Relaxed structures from a DFT study of an adatom of B on free-standing monolayer 2H-WSe2

They can include metastable forms and reference structures, such as a clean host or a free molecule. Learned potentials proposed many of the starting structures, and made any amorphous part.

A slab (BSe72W36, charge +2, net moment 1 μB), relaxed in HSE06:
109
Lattice="19.7233 0 0 -9.8616 17.0809 0 0 0 19" pbc="T T F"
Se 0.003 1.899 7.624
Se 3.288 1.899 7.614
Se 6.575 1.897 7.607
Se 9.861 1.899 7.614
Se 13.146 1.899 7.623
Se 16.436 1.908 7.624
Se -1.64 4.726 7.635
Se 1.645 4.745 7.613
Se 4.932 4.745 7.603
Se 8.218 4.745 7.603
Se 11.504 4.745 7.614
Se 14.789 4.726 7.636
Se -3.287 7.578 7.623
Se -0.001 7.588 7.614
Se 3.287 7.592 7.607
Se 6.575 7.591 7.603
Se 9.862 7.592 7.608
Se 13.15 7.589 7.615
Se -4.932 10.437 7.617
Se -1.642 10.437 7.617
Se 1.646 10.44 7.614
Se 4.932 10.437 7.614
Se 8.218 10.437 7.614
Se 11.503 10.44 7.615
Se -6.586 13.291 7.624
Se -3.287 13.287 7.617
Se 0.012 13.292 7.623
Se 3.305 13.291 7.636
Se 6.575 13.282 7.624
Se 9.845 13.291 7.636
Se -8.232 16.143 7.636
Se -4.933 16.133 7.615
Se -1.64 16.133 7.614
Se 1.658 16.144 7.636
Se 4.922 16.126 7.625
Se 8.228 16.126 7.624
W 16.436 0 9.226
W -0.011 0.031 9.305
W 3.291 0.007 9.283
W 6.575 0.003 9.275
W 9.858 0.007 9.283
W 13.16 0.032 9.305
W -1.621 2.821 9.305
W 14.771 2.821 9.305
W 1.65 2.85 9.285
W 4.934 2.851 9.271
W 8.216 2.851 9.271
W 11.499 2.85 9.285
W 0.008 5.693 9.283
W 3.292 5.694 9.271
W 6.575 5.694 9.267
W 9.857 5.694 9.272
W 13.141 5.693 9.283
W 16.436 5.679 9.292
W -1.642 8.536 9.28
W 1.646 8.539 9.275
W 4.933 8.536 9.271
W 8.216 8.536 9.272
W 11.503 8.539 9.275
W 14.791 8.536 9.28
W -3.287 11.387 9.278
W 0.004 11.388 9.28
W 3.292 11.38 9.283
W 6.575 11.38 9.285
W 9.857 11.38 9.284
W 13.145 11.388 9.28
W -4.933 14.237 9.28
W -1.641 14.237 9.28
W 1.656 14.241 9.293
W 4.964 14.228 9.305
W 8.185 14.228 9.305
W 11.493 14.241 9.293
Se 3.303 1.905 10.944
Se 6.575 1.902 10.936
Se 9.847 1.905 10.943
Se 4.936 4.748 10.934
Se 8.213 4.747 10.935
Se 1.658 4.754 10.943
Se 11.492 4.754 10.944
Se -3.287 7.591 10.945
Se 0.005 7.595 10.942
Se 3.291 7.589 10.936
Se 6.575 7.586 10.935
Se 9.858 7.589 10.936
Se 13.145 7.595 10.943
Se -4.931 10.438 10.941
Se -1.643 10.438 10.941
Se 1.643 10.432 10.942
Se 4.93 10.421 10.943
Se 8.22 10.421 10.944
Se 11.506 10.432 10.943
Se -6.574 13.285 10.945
Se -3.287 13.285 10.941
Se 0.001 13.285 10.945
Se -4.925 16.134 10.942
Se -1.649 16.134 10.942
Se 0.036 1.918 10.972
Se 13.114 1.918 10.972
Se -1.629 4.752 10.951
Se 14.778 4.752 10.951
Se 6.575 13.244 10.972
Se 3.288 13.268 10.951
Se 9.861 13.269 10.952
Se -8.204 16.14 10.952
Se 1.63 16.141 10.951
Se 16.437 1.97 11.068
Se 4.867 16.095 11.07
Se 8.282 16.096 11.068
B 16.435 -0.001 11.397

A slab (BSe72W36, charge +1), relaxed in HSE06:
109
Lattice="19.7233 0 0 -9.8616 17.0809 0 0 0 19" pbc="T T F"
Se 3.288 1.898 7.65
Se 6.575 1.897 7.647
Se 16.436 1.907 7.641
Se 4.932 4.745 7.643
Se 8.218 4.745 7.644
Se 3.286 7.593 7.647
Se 6.575 7.592 7.644
Se 9.863 7.592 7.647
Se 4.923 16.127 7.643
Se 8.226 16.128 7.641
Se 0.002 1.899 7.658
Se 9.862 1.898 7.652
Se 13.148 1.898 7.66
Se -1.641 4.722 7.669
Se 1.645 4.745 7.65
Se 11.505 4.745 7.651
Se 14.791 4.722 7.67
Se -3.287 7.577 7.661
Se -0.001 7.588 7.654
Se 13.151 7.587 7.654
Se -4.932 10.437 7.656
Se -1.641 10.438 7.656
Se 1.647 10.442 7.655
Se 4.931 10.438 7.652
Se 8.218 10.438 7.651
Se 11.503 10.442 7.654
Se -6.587 13.292 7.661
Se -3.287 13.287 7.656
Se 0.013 13.293 7.662
Se 3.308 13.295 7.671
Se 6.574 13.284 7.66
Se 9.841 13.295 7.669
Se -8.236 16.145 7.669
Se -4.934 16.133 7.653
Se -1.639 16.133 7.654
Se 1.663 16.145 7.671
W 16.437 0 9.242
W -0.016 0.034 9.332
W 3.287 0.007 9.318
W 6.575 0.002 9.313
W 9.862 0.007 9.32
W 13.166 0.034 9.334
W -1.622 2.816 9.332
W 4.933 2.85 9.309
W 8.216 2.85 9.309
W 14.773 2.815 9.333
W 1.651 2.851 9.318
W 11.499 2.851 9.32
W 0.006 5.69 9.318
W 3.291 5.694 9.309
W 6.575 5.694 9.306
W 9.859 5.694 9.31
W 13.144 5.69 9.319
W 16.437 5.676 9.327
W -1.643 8.536 9.318
W 1.645 8.54 9.314
W 4.933 8.537 9.31
W 8.217 8.538 9.309
W 11.504 8.54 9.313
W 14.792 8.536 9.317
W -3.287 11.387 9.317
W 0.005 11.389 9.318
W 3.294 11.384 9.32
W 6.575 11.38 9.32
W 9.856 11.385 9.319
W 13.145 11.389 9.317
W -4.934 14.237 9.317
W -1.64 14.237 9.318
W 1.66 14.243 9.329
W 4.969 14.232 9.334
W 8.181 14.233 9.333
W 11.49 14.243 9.326
Se 0.031 1.915 11.005
Se 3.298 1.904 10.978
Se 6.575 1.901 10.973
Se 9.851 1.905 10.98
Se 13.12 1.916 11.007
Se -1.633 4.739 10.982
Se 4.935 4.747 10.971
Se 8.215 4.747 10.971
Se 14.783 4.739 10.983
Se 1.655 4.751 10.978
Se 11.495 4.751 10.979
Se -3.287 7.586 10.98
Se 0.003 7.591 10.978
Se 3.29 7.59 10.973
Se 6.575 7.587 10.971
Se 9.86 7.59 10.973
Se 13.147 7.591 10.978
Se -4.932 10.438 10.978
Se -1.643 10.438 10.978
Se 1.645 10.436 10.979
Se 4.932 10.426 10.98
Se 8.219 10.426 10.979
Se 11.504 10.436 10.978
Se -6.579 13.288 10.98
Se -3.287 13.286 10.978
Se 0.005 13.288 10.981
Se 3.297 13.279 10.984
Se 6.576 13.251 11.007
Se 9.852 13.28 10.982
Se -8.217 16.144 10.982
Se -4.929 16.135 10.978
Se -1.645 16.135 10.979
Se 1.643 16.144 10.984
Se 16.438 1.975 11.146
Se 4.865 16.094 11.147
Se 8.285 16.095 11.146
B 16.437 0 11.359

A slab (BSe72W36, net moment 1 μB), relaxed in HSE06:
109
Lattice="19.7233 0 0 -9.8616 17.0809 0 0 0 19" pbc="T T F"
Se 16.505 2.079 7.557
Se 4.81 15.983 7.559
Se 6.565 1.896 7.739
Se 9.848 1.894 7.71
Se 13.14 1.903 7.68
Se 8.212 4.748 7.733
Se -1.612 4.764 7.75
Se 11.502 4.759 7.71
Se 14.789 4.779 7.706
Se -3.279 7.6 7.743
Se 9.859 7.601 7.739
Se 13.148 7.613 7.73
Se -4.934 10.447 7.748
Se 3.287 13.248 7.75
Se -3.296 13.284 7.748
Se -0.003 13.274 7.743
Se -1.662 16.122 7.73
Se 1.612 16.118 7.707
Se 0.029 1.87 7.783
Se 3.285 1.896 7.766
Se 1.651 4.745 7.762
Se 4.928 4.745 7.752
Se 0.008 7.595 7.76
Se 3.289 7.59 7.763
Se 6.573 7.594 7.752
Se -1.643 10.438 7.753
Se 1.645 10.429 7.76
Se 4.934 10.431 7.762
Se 8.218 10.441 7.766
Se 11.498 10.454 7.753
Se -6.594 13.297 7.77
Se 6.613 13.274 7.784
Se 9.839 13.31 7.79
Se -8.251 16.139 7.79
Se -4.948 16.131 7.753
Se 8.142 16.175 7.884
W 16.067 0.215 9.08
W 14.833 2.85 9.324
W 3.305 17.044 9.325
W 6.572 -0.002 9.402
W 9.849 -0.001 9.378
W 4.938 2.847 9.414
W 8.221 2.844 9.388
W -1.614 2.854 9.4
W 1.654 2.858 9.433
W 11.5 2.85 9.356
W -3.287 5.694 9.393
W 0.013 5.702 9.424
W 3.293 5.693 9.423
W 6.577 5.692 9.407
W 9.865 5.692 9.388
W 13.143 5.705 9.378
W -4.93 8.543 9.402
W -1.642 8.542 9.415
W 1.645 8.54 9.426
W 4.934 8.536 9.423
W 8.221 8.534 9.414
W 11.506 8.543 9.402
W -6.576 11.387 9.417
W -3.289 11.388 9.411
W 0 11.386 9.415
W 3.287 11.372 9.424
W 6.57 11.372 9.433
W 9.863 11.389 9.429
W -4.932 14.236 9.417
W -1.645 14.232 9.402
W 1.644 14.234 9.393
W 4.94 14.204 9.4
W 11.495 14.24 9.449
W -6.576 17.079 9.429
W 0.018 0.012 9.491
W 8.216 14.211 9.491
Se 9.877 1.898 11.035
Se 13.163 1.89 10.976
Se 11.513 4.731 11.035
Se 14.783 4.722 11.025
Se 1.659 16.151 11.026
B 6.803 16.949 11.003
Se 0.013 1.923 11.1
Se 3.304 1.904 11.086
Se 6.59 1.897 11.063
Se 16.46 1.93 11.137
Se 4.943 4.743 11.077
Se 8.23 4.738 11.054
Se -1.647 4.751 11.066
Se 1.653 4.756 11.093
Se -3.293 7.583 11.064
Se -0.003 7.597 11.085
Se 3.291 7.589 11.085
Se 6.582 7.582 11.077
Se 9.871 7.578 11.063
Se 13.15 7.586 11.057
Se -4.929 10.433 11.072
Se -1.647 10.44 11.075
Se 1.637 10.438 11.085
Se 4.926 10.424 11.093
Se 8.222 10.421 11.086
Se 11.511 10.427 11.077
Se 9.881 13.25 11.121
Se -6.565 13.28 11.086
Se -3.282 13.286 11.072
Se 0.005 13.294 11.065
Se 3.28 13.285 11.067
Se 6.56 13.261 11.101
Se -8.178 16.133 11.121
Se -4.918 16.133 11.077
Se -1.638 16.134 11.057
Se 4.916 16.095 11.138
Se 8.434 16.007 11.443

A slab (BSe72W36, net moment 1 μB), relaxed in HSE06:
109
Lattice="19.7233 0 0 -9.8616 17.0809 0 0 0 19" pbc="T T F"
Se 16.434 2.056 7.614
Se 4.869 16.084 7.704
Se 8.285 16.081 7.696
Se 0.024 1.882 7.766
Se 3.295 1.893 7.787
Se 6.575 1.894 7.792
Se 9.854 1.894 7.788
Se 13.125 1.882 7.769
Se 1.652 4.749 7.782
Se 4.934 4.745 7.791
Se 8.216 4.745 7.791
Se 11.498 4.749 7.784
Se -1.625 4.763 7.767
Se 14.774 4.762 7.769
Se -3.287 7.598 7.787
Se 0.005 7.602 7.79
Se 3.29 7.596 7.796
Se 6.575 7.595 7.798
Se 9.859 7.596 7.797
Se 13.144 7.601 7.79
Se -4.932 10.443 7.799
Se -1.641 10.443 7.799
Se 1.647 10.443 7.802
Se 4.933 10.442 7.804
Se 8.217 10.441 7.803
Se 11.502 10.443 7.802
Se -6.581 13.287 7.804
Se -3.287 13.285 7.801
Se 0.008 13.288 7.804
Se 3.301 13.285 7.813
Se 6.574 13.288 7.822
Se 9.849 13.284 7.812
Se -8.223 16.131 7.802
Se -4.932 16.128 7.797
Se -1.642 16.128 7.797
Se 1.65 16.131 7.802
W 16.443 0.074 9.084
W -1.619 2.83 9.389
W 1.649 2.847 9.44
W 11.5 2.847 9.442
W 14.767 2.83 9.392
W 0.007 5.698 9.442
W 13.142 5.698 9.444
W 16.436 5.685 9.432
W 3.287 0.002 9.455
W 6.575 -0.001 9.457
W 9.863 0.002 9.456
W 4.932 2.847 9.452
W 8.217 2.847 9.452
W 3.29 5.693 9.451
W 6.575 5.693 9.455
W 9.859 5.693 9.452
W -4.931 8.539 9.454
W -1.643 8.539 9.453
W 1.645 8.541 9.459
W 4.932 8.54 9.461
W 8.218 8.541 9.462
W 11.505 8.541 9.459
W -6.576 11.388 9.463
W -3.287 11.387 9.461
W 0.002 11.388 9.463
W 3.29 11.385 9.468
W 6.575 11.382 9.47
W 9.859 11.384 9.468
W -4.932 14.233 9.462
W -1.641 14.234 9.462
W 1.652 14.237 9.467
W 4.938 14.247 9.477
W 8.211 14.25 9.475
W 11.498 14.236 9.466
W 3.311 17.077 9.455
W 9.835 17.076 9.453
Se -0.002 1.904 11.092
Se 3.285 1.902 11.112
Se 6.574 1.898 11.115
Se 9.864 1.902 11.113
Se 13.15 1.905 11.095
Se 16.437 1.863 11.073
Se -1.643 4.717 11.077
Se 1.643 4.742 11.107
Se 4.931 4.743 11.114
Se 8.218 4.743 11.115
Se 11.506 4.743 11.108
Se 14.793 4.718 11.079
Se -3.287 7.575 11.107
Se -0.002 7.586 11.114
Se 3.287 7.587 11.118
Se 6.574 7.587 11.121
Se 9.862 7.587 11.119
Se 13.151 7.586 11.116
Se -4.929 10.434 11.12
Se -1.644 10.433 11.12
Se 1.642 10.435 11.125
Se 4.931 10.432 11.13
Se 8.219 10.432 11.131
Se 11.507 10.435 11.125
Se -6.577 13.287 11.125
Se -3.287 13.285 11.123
Se 0.003 13.287 11.125
Se 3.289 13.279 11.129
Se 6.575 13.28 11.131
Se 9.86 13.28 11.127
Se -8.225 16.143 11.115
Se -4.933 16.134 11.119
Se -1.642 16.134 11.119
Se 1.65 16.143 11.117
B 6.573 16.895 11.164
Se 4.804 16.053 11.386
Se 8.342 16.053 11.385

A slab (BSe72W36, charge -1), relaxed in r2SCAN+rVV10:
109
Lattice="19.7951 0 0 -9.8975 17.143 0 0 0 19" pbc="T T F"
Se 0 1.917 7.415
Se -8.197 16.166 7.542
Se 8.197 16.166 7.542
Se 6.586 1.906 7.64
Se 9.898 1.905 7.642
Se 13.21 1.906 7.64
Se 4.952 4.764 7.637
Se 8.247 4.758 7.641
Se 11.549 4.758 7.641
Se 14.844 4.764 7.637
Se -3.289 7.608 7.641
Se 0.001 7.587 7.649
Se 3.29 7.608 7.641
Se 6.593 7.616 7.641
Se 9.898 7.613 7.634
Se 13.203 7.616 7.641
Se -4.945 10.472 7.637
Se -1.647 10.467 7.646
Se 1.649 10.467 7.646
Se 4.946 10.472 7.637
Se 8.244 10.469 7.628
Se 11.552 10.469 7.628
Se -6.604 13.333 7.629
Se -3.303 13.337 7.639
Se 0 13.333 7.64
Se 3.304 13.337 7.639
Se 6.605 13.333 7.629
Se 9.898 13.319 7.609
Se -4.957 16.209 7.633
Se -1.652 16.194 7.643
Se 1.653 16.194 7.643
Se 4.958 16.209 7.633
Se 3.247 1.937 7.678
Se 16.548 1.937 7.677
Se -1.647 4.685 7.715
Se 1.648 4.684 7.717
W 0.001 0.07 9.041
W 3.274 0.012 9.284
W 6.59 0.004 9.304
W 9.898 0.001 9.306
W 13.206 0.004 9.304
W 16.521 0.013 9.283
W 4.963 2.885 9.312
W 8.243 2.851 9.305
W 11.552 2.851 9.305
W 14.833 2.885 9.312
W 0 5.705 9.331
W 3.336 5.719 9.317
W 6.598 5.711 9.306
W 9.898 5.712 9.303
W 13.198 5.711 9.306
W 16.461 5.719 9.317
W -4.939 8.571 9.305
W -1.643 8.559 9.312
W 1.645 8.559 9.312
W 4.94 8.571 9.305
W 8.25 8.569 9.298
W 11.546 8.569 9.298
W -3.302 11.43 9.303
W 0.001 11.429 9.306
W 3.303 11.43 9.303
W 6.601 11.429 9.295
W 9.898 11.421 9.287
W 13.195 11.428 9.295
W -4.96 14.299 9.295
W -1.651 14.286 9.303
W 1.652 14.286 9.303
W 4.961 14.299 9.295
W 8.282 14.287 9.269
W 11.514 14.287 9.269
W -1.451 2.717 9.354
W 1.45 2.715 9.355
Se -6.621 13.349 10.946
Se 6.622 13.349 10.946
Se 3.273 1.915 10.964
Se 6.591 1.904 10.975
Se 9.898 1.905 10.969
Se 13.205 1.904 10.975
Se 16.523 1.915 10.964
Se -1.658 4.726 10.962
Se 1.659 4.725 10.961
Se 4.96 4.765 10.987
Se 8.25 4.76 10.968
Se 11.546 4.76 10.968
Se 14.836 4.765 10.987
Se -3.296 7.62 10.982
Se 0.001 7.608 10.988
Se 3.297 7.62 10.983
Se 6.6 7.621 10.965
Se 9.898 7.618 10.964
Se 13.196 7.621 10.965
Se -4.953 10.48 10.965
Se -1.651 10.476 10.967
Se 1.652 10.476 10.967
Se 4.954 10.481 10.965
Se 8.251 10.476 10.958
Se 11.545 10.476 10.958
Se -3.311 13.341 10.962
Se 0 13.335 10.968
Se 3.312 13.341 10.962
Se 9.898 13.32 10.95
Se -8.249 16.199 11.041
Se -4.973 16.204 10.956
Se -1.654 16.191 10.967
Se 1.655 16.191 10.967
Se 4.974 16.204 10.956
Se 8.251 16.199 11.039
B 0.002 0.255 11.143
Se -0.001 2.129 11.585

A slab (BSe72W36, charge -1, net moment 2 μB), relaxed in r2SCAN+rVV10:
109
Lattice="19.7951 0 0 -9.8975 17.143 0 0 0 19" pbc="T T F"
Se -0.001 2.011 7.66
Se -8.159 16.136 7.663
Se 8.163 16.14 7.667
Se 3.3 1.905 7.796
Se 6.599 1.902 7.802
Se 9.898 1.902 7.808
Se 13.197 1.902 7.802
Se 16.495 1.905 7.797
Se -1.655 4.763 7.8
Se 1.655 4.763 7.8
Se 4.947 4.763 7.802
Se 8.248 4.761 7.806
Se 11.548 4.761 7.806
Se 14.848 4.763 7.802
Se -3.297 7.622 7.808
Se 0 7.617 7.809
Se 3.298 7.622 7.808
Se 6.596 7.62 7.808
Se 9.898 7.62 7.806
Se 13.2 7.62 7.808
Se -4.946 10.476 7.808
Se -1.648 10.476 7.812
Se 1.65 10.477 7.812
Se 4.947 10.476 7.808
Se 8.246 10.476 7.802
Se 11.55 10.476 7.802
Se -6.601 13.328 7.8
Se -3.301 13.334 7.809
Se 0.001 13.333 7.812
Se 3.303 13.335 7.809
Se 6.603 13.329 7.801
Se 9.898 13.331 7.798
Se -4.946 16.195 7.8
Se -1.648 16.188 7.807
Se 1.649 16.188 7.808
Se 4.948 16.195 7.801
W 0.005 0.006 9.066
W -1.63 2.839 9.446
W 1.629 2.838 9.445
W -8.254 14.31 9.448
W 8.256 14.311 9.449
W -6.627 17.134 9.446
W 6.627 17.136 9.448
W 6.6 0 9.468
W 13.197 0 9.469
W 4.951 2.858 9.462
W 8.246 2.855 9.469
W 11.549 2.855 9.469
W 14.844 2.858 9.463
W -3.299 5.715 9.469
W 0 5.705 9.466
W 3.3 5.715 9.468
W 6.597 5.713 9.469
W 9.898 5.714 9.47
W 13.199 5.713 9.47
W -4.946 8.572 9.474
W -1.648 8.57 9.474
W 1.649 8.57 9.474
W 4.947 8.572 9.473
W 8.248 8.573 9.47
W 11.548 8.573 9.47
W -6.598 11.427 9.469
W -3.299 11.43 9.474
W 0.001 11.429 9.476
W 3.301 11.43 9.474
W 6.599 11.428 9.469
W 9.898 11.425 9.464
W -4.957 14.29 9.467
W -1.651 14.286 9.474
W 1.652 14.286 9.474
W 4.958 14.29 9.467
W 0.001 17.14 9.473
Se 3.291 1.899 11.113
Se 6.593 1.904 11.132
Se 9.898 1.904 11.134
Se 13.202 1.904 11.133
Se 16.504 1.9 11.114
Se -1.648 4.742 11.122
Se 1.649 4.741 11.122
Se 4.946 4.757 11.132
Se 8.247 4.76 11.133
Se 11.549 4.761 11.133
Se 14.849 4.757 11.133
Se -3.297 7.616 11.138
Se 0.001 7.608 11.136
Se 3.298 7.616 11.138
Se 6.599 7.618 11.134
Se 9.898 7.62 11.133
Se 13.197 7.618 11.135
Se -4.95 10.479 11.138
Se -1.65 10.476 11.139
Se 1.651 10.476 11.139
Se 4.951 10.479 11.138
Se 8.251 10.48 11.133
Se 11.545 10.48 11.134
Se -6.614 13.344 11.123
Se -3.309 13.339 11.136
Se 0.001 13.335 11.139
Se 3.31 13.339 11.136
Se 6.616 13.344 11.124
Se 9.898 13.341 11.116
Se -4.967 16.2 11.122
Se -1.653 16.19 11.138
Se 1.654 16.19 11.138
Se 4.968 16.2 11.122
B -9.898 17.141 11.201
Se 0 1.985 11.334
Se -8.178 16.148 11.337
Se 8.177 16.149 11.34

A slab (BSe72W36, charge -1), relaxed in HSE06:
109
Lattice="19.7233 0 0 -9.8616 17.0809 0 0 0 19" pbc="T T F"
Se 0 1.923 7.436
Se 4.934 4.75 7.649
Se 14.79 4.75 7.649
Se 9.862 7.588 7.647
Se 8.214 10.432 7.642
Se 11.51 10.432 7.642
Se -6.582 13.287 7.643
Se 6.583 13.287 7.642
Se 9.862 13.269 7.625
Se -8.17 16.106 7.559
Se 8.171 16.107 7.56
Se -4.941 16.151 7.645
Se 4.942 16.151 7.646
Se 3.237 1.928 7.687
Se 6.56 1.903 7.654
Se 9.862 1.9 7.653
Se 13.164 1.903 7.654
Se 16.486 1.928 7.686
Se -1.64 4.671 7.728
Se 1.641 4.67 7.729
Se 8.217 4.743 7.653
Se 11.507 4.743 7.653
Se -3.278 7.584 7.654
Se 0 7.565 7.661
Se 3.279 7.584 7.654
Se 6.569 7.591 7.654
Se 13.154 7.591 7.654
Se -4.928 10.438 7.65
Se -1.642 10.433 7.659
Se 1.643 10.433 7.659
Se 4.929 10.438 7.65
Se -3.293 13.292 7.653
Se 0 13.288 7.653
Se 3.293 13.292 7.653
Se -1.647 16.138 7.655
Se 1.647 16.138 7.655
W 0.002 0.084 9.053
W 3.264 0.012 9.294
W 6.564 0.005 9.313
W 9.862 0.004 9.314
W 13.159 0.005 9.313
W 16.459 0.013 9.295
W 8.214 2.844 9.314
W 11.509 2.844 9.314
W 4.939 2.879 9.321
W 14.785 2.879 9.321
W 0 5.69 9.34
W 3.323 5.7 9.326
W 6.574 5.693 9.315
W 9.862 5.694 9.311
W 13.149 5.693 9.315
W 16.401 5.7 9.325
W -4.923 8.543 9.315
W -1.637 8.532 9.321
W 1.638 8.531 9.321
W 4.923 8.543 9.315
W 8.22 8.54 9.308
W 11.504 8.54 9.308
W -6.577 11.389 9.306
W -3.291 11.391 9.312
W 0 11.391 9.315
W 3.291 11.391 9.312
W 6.577 11.39 9.306
W 9.862 11.379 9.299
W -4.944 14.249 9.306
W -1.645 14.237 9.312
W 1.646 14.237 9.312
W 4.944 14.249 9.306
W 8.253 14.23 9.282
W 11.47 14.231 9.282
W -1.461 2.711 9.363
W 1.46 2.709 9.363
Se 3.264 1.906 10.974
Se 6.566 1.901 10.978
Se 9.862 1.9 10.975
Se 13.158 1.901 10.978
Se 16.46 1.906 10.974
Se -1.651 4.71 10.965
Se 1.652 4.709 10.965
Se 8.221 4.745 10.974
Se 11.503 4.745 10.974
Se 4.943 4.752 10.993
Se 14.781 4.752 10.993
Se -3.285 7.595 10.987
Se 0 7.586 10.994
Se 3.285 7.595 10.987
Se 6.576 7.596 10.971
Se 9.862 7.592 10.971
Se 13.148 7.596 10.971
Se -4.935 10.445 10.972
Se -1.645 10.441 10.973
Se 1.645 10.441 10.973
Se 4.935 10.445 10.972
Se 8.22 10.438 10.965
Se 11.504 10.438 10.965
Se -6.597 13.301 10.955
Se -3.299 13.295 10.968
Se 0 13.29 10.974
Se 3.3 13.295 10.968
Se 6.597 13.301 10.956
Se 9.862 13.269 10.96
Se -4.955 16.147 10.964
Se -1.649 16.136 10.972
Se 1.649 16.136 10.972
Se 4.955 16.147 10.964
Se -8.218 16.138 11.053
Se 8.219 16.138 11.052
B 0 0.248 11.15
Se -0.001 2.13 11.564

A slab (BSe72W36, charge -1, net moment 2 μB), relaxed in HSE06:
109
Lattice="19.7233 0 0 -9.8616 17.0809 0 0 0 19" pbc="T T F"
Se 0 2.027 7.666
Se -8.107 16.067 7.667
Se 8.107 16.067 7.667
Se 3.292 1.9 7.813
Se 6.578 1.896 7.822
Se 9.862 1.895 7.828
Se 13.146 1.896 7.821
Se 16.432 1.9 7.813
Se 4.931 4.748 7.822
Se 8.218 4.744 7.827
Se 11.506 4.744 7.827
Se 14.793 4.748 7.821
Se -1.65 4.752 7.816
Se 1.651 4.751 7.817
Se -3.286 7.595 7.828
Se 0 7.591 7.829
Se 3.286 7.595 7.829
Se 6.572 7.593 7.828
Se 9.862 7.591 7.827
Se 13.151 7.593 7.828
Se -4.927 10.437 7.828
Se -1.642 10.439 7.832
Se 1.643 10.439 7.832
Se 4.927 10.437 7.829
Se 8.215 10.436 7.821
Se 11.509 10.436 7.821
Se -6.572 13.276 7.816
Se -3.287 13.285 7.829
Se 0 13.284 7.832
Se 3.288 13.285 7.829
Se 6.573 13.276 7.816
Se 9.862 13.279 7.813
Se -4.922 16.134 7.816
Se -1.641 16.129 7.828
Se 1.641 16.129 7.828
Se 4.922 16.135 7.816
W 0 0.001 9.029
W 6.576 0 9.484
W 13.148 0 9.484
W -1.63 2.835 9.456
W 1.63 2.834 9.456
W 4.934 2.848 9.477
W 8.217 2.846 9.486
W 11.506 2.846 9.486
W 14.79 2.849 9.477
W -3.288 5.695 9.484
W 0 5.686 9.481
W 3.288 5.695 9.484
W 6.573 5.693 9.487
W 9.862 5.693 9.487
W 13.15 5.693 9.486
W -4.929 8.541 9.49
W -1.643 8.54 9.491
W 1.643 8.54 9.491
W 4.929 8.541 9.49
W 8.218 8.541 9.486
W 11.506 8.541 9.486
W -6.574 11.386 9.484
W -3.287 11.388 9.491
W 0 11.387 9.493
W 3.288 11.388 9.491
W 6.574 11.386 9.484
W 9.862 11.383 9.477
W -4.937 14.238 9.481
W -1.644 14.233 9.491
W 1.645 14.234 9.491
W 4.938 14.238 9.481
W -8.222 14.251 9.457
W 8.223 14.252 9.457
W -6.592 17.075 9.456
W 0 17.079 9.49
W 6.593 17.075 9.456
Se 3.277 1.892 11.12
Se 6.569 1.898 11.145
Se 9.862 1.898 11.148
Se 13.155 1.898 11.145
Se 16.446 1.892 11.12
Se -1.643 4.724 11.133
Se 1.643 4.724 11.133
Se 4.928 4.739 11.145
Se 8.217 4.744 11.147
Se 11.507 4.744 11.147
Se 14.795 4.74 11.145
Se 0 7.58 11.149
Se 6.575 7.591 11.148
Se 9.862 7.593 11.147
Se 13.149 7.591 11.148
Se 8.221 10.443 11.145
Se 11.502 10.443 11.145
Se -6.591 13.296 11.133
Se -3.297 13.291 11.149
Se 3.298 13.291 11.149
Se 6.592 13.296 11.133
Se 9.862 13.296 11.12
Se -4.949 16.141 11.133
Se 4.95 16.141 11.133
B 0.001 0 11.156
Se -3.285 7.588 11.151
Se 3.286 7.588 11.151
Se -4.933 10.441 11.151
Se -1.644 10.438 11.153
Se 1.645 10.438 11.153
Se 4.933 10.442 11.151
Se 0 13.286 11.153
Se -1.647 16.132 11.151
Se 1.648 16.132 11.151
Se 0 1.983 11.333
Se -8.144 16.089 11.334
Se 8.145 16.089 11.334
